Relaxed structures from a DFT study of one Cs atom on free-standing pristine monolayer 1T-HfSe2

They can include metastable forms and reference structures, such as a clean host or a free molecule. Learned potentials proposed many of the starting structures, and made any amorphous part.

A slab (CsHf16Se32, net moment 1 μB), relaxed in r2SCAN+rVV10:
49
Lattice="15.019 0 0 -7.5095 13.0068 0 0 0 17" pbc="T T F"
Se 0.932 2.706 5.589
Se 4.694 2.71 5.614
Se 8.416 2.708 5.605
Se 12.173 2.708 5.604
Se -0.958 5.949 5.624
Se 2.806 5.947 5.627
Se 6.553 5.93 5.621
Se 10.302 5.947 5.629
Se -2.836 9.203 5.611
Se 0.921 9.204 5.62
Se 4.676 9.191 5.591
Se 8.432 9.193 5.602
Se -4.7 12.457 5.607
Se -0.955 12.46 5.629
Se 2.785 12.458 5.61
Se 6.555 12.45 5.605
Hf 2.829 1.636 7.143
Hf 10.274 1.637 7.147
Hf 14.063 1.641 7.112
Hf 6.551 8.087 7.144
Hf 4.654 11.362 7.119
Hf 8.446 11.362 7.121
Hf 6.552 1.617 7.193
Hf 0.922 4.879 7.172
Hf 4.673 4.87 7.194
Hf 8.429 4.872 7.194
Hf 12.18 4.879 7.175
Hf -0.959 8.122 7.173
Hf 2.792 8.114 7.172
Hf 10.311 8.116 7.175
Hf -2.828 11.372 7.174
Hf 0.909 11.37 7.175
Se 0.927 0.541 8.701
Se 4.663 0.536 8.747
Se 8.437 0.534 8.739
Se 12.178 0.539 8.71
Se -0.957 3.771 8.722
Se 2.792 3.779 8.732
Se 6.55 3.788 8.747
Se 10.311 3.78 8.735
Se -2.836 7.036 8.741
Se 0.92 7.037 8.748
Se 4.678 7.045 8.738
Se 8.423 7.046 8.748
Se -4.726 10.298 8.725
Se -0.958 10.291 8.737
Se 2.81 10.298 8.724
Se 6.551 10.279 8.701
Cs 6.564 12.459 11.411

A slab (CsHf16Se32, net moment 1 μB), relaxed in r2SCAN+rVV10:
49
Lattice="15.019 0 0 -7.5095 13.0068 0 0 0 17" pbc="T T F"
Se 0.992 2.703 5.58
Se 4.744 2.707 5.595
Se 8.468 2.709 5.612
Se 12.224 2.698 5.558
Se -0.899 5.939 5.6
Se 2.873 5.945 5.615
Se 6.608 5.94 5.637
Se 10.336 5.945 5.612
Se -2.786 9.19 5.608
Se 0.982 9.188 5.595
Se 4.736 9.172 5.615
Se 8.476 9.171 5.596
Se -4.656 12.444 5.601
Se 2.855 12.442 5.599
Se 6.604 12.422 5.58
Se -0.904 12.45 5.608
Hf -0.904 1.606 7.053
Hf 2.882 1.614 7.131
Hf 10.333 1.613 7.126
Hf -2.802 4.877 7.126
Hf 0.996 4.875 7.134
Hf -6.529 11.33 7.131
Hf 4.724 11.332 7.134
Hf 6.605 1.602 7.174
Hf 4.738 4.862 7.195
Hf 8.475 4.862 7.196
Hf -4.655 8.112 7.173
Hf -0.903 8.113 7.153
Hf 2.85 8.11 7.177
Hf 6.607 8.097 7.196
Hf -2.776 11.358 7.153
Hf 0.969 11.358 7.154
Se 0.969 0.525 8.69
Se 4.721 0.519 8.718
Se 8.497 0.521 8.73
Se 12.245 0.526 8.678
Se -0.903 3.764 8.679
Se 2.836 3.763 8.723
Se 6.609 3.764 8.746
Se 10.38 3.763 8.719
Se -2.774 7.013 8.73
Se 0.969 7.015 8.719
Se 8.493 7.027 8.746
Se -4.659 10.285 8.717
Se -0.903 10.277 8.718
Se 2.858 10.286 8.719
Se 6.608 10.296 8.723
Se 4.725 7.027 8.763
Cs -0.901 1.6 11.442

A slab (CsHf16Se32, net moment 1 μB), relaxed in r2SCAN+rVV10:
49
Lattice="15.019 0 0 -7.5095 13.0068 0 0 0 17" pbc="T T F"
Cs 0.937 0.517 5.589
Se 0.935 2.695 8.292
Se 4.677 2.683 8.278
Se 8.446 2.688 8.253
Se 12.215 2.683 8.279
Se -0.938 5.934 8.267
Se 2.809 5.933 8.263
Se 6.567 5.942 8.264
Se 10.324 5.941 8.261
Se -2.824 9.201 8.253
Se 0.936 9.195 8.254
Se 4.696 9.201 8.252
Se 8.446 9.209 8.275
Se -4.685 12.441 8.301
Se -0.951 12.445 8.263
Se 2.822 12.446 8.267
Se 6.558 12.441 8.298
Hf 6.579 1.609 9.828
Hf 10.314 1.606 9.828
Hf 4.697 4.861 9.826
Hf 8.447 4.862 9.828
Hf 12.193 4.863 9.827
Hf -0.944 8.109 9.807
Hf 2.817 8.111 9.807
Hf 6.564 8.1 9.827
Hf 10.329 8.105 9.828
Hf 0.935 11.36 9.806
Hf 2.832 1.615 9.886
Hf 14.06 1.62 9.888
Hf 0.937 4.9 9.854
Hf -2.788 11.348 9.857
Hf 4.661 11.346 9.856
Hf 8.445 11.337 9.876
Se 0.939 0.513 11.396
Se 4.702 0.512 11.411
Se 8.448 0.511 11.374
Se 12.191 0.511 11.41
Se -0.942 3.786 11.397
Se 2.819 3.786 11.392
Se 6.568 3.77 11.381
Se 10.327 3.771 11.377
Se -2.811 7.026 11.373
Se 0.938 7.04 11.397
Se 4.688 7.025 11.372
Se 8.447 7.022 11.391
Se -4.688 10.268 11.398
Se -0.921 10.265 11.38
Se 2.797 10.265 11.385
Se 6.563 10.267 11.392
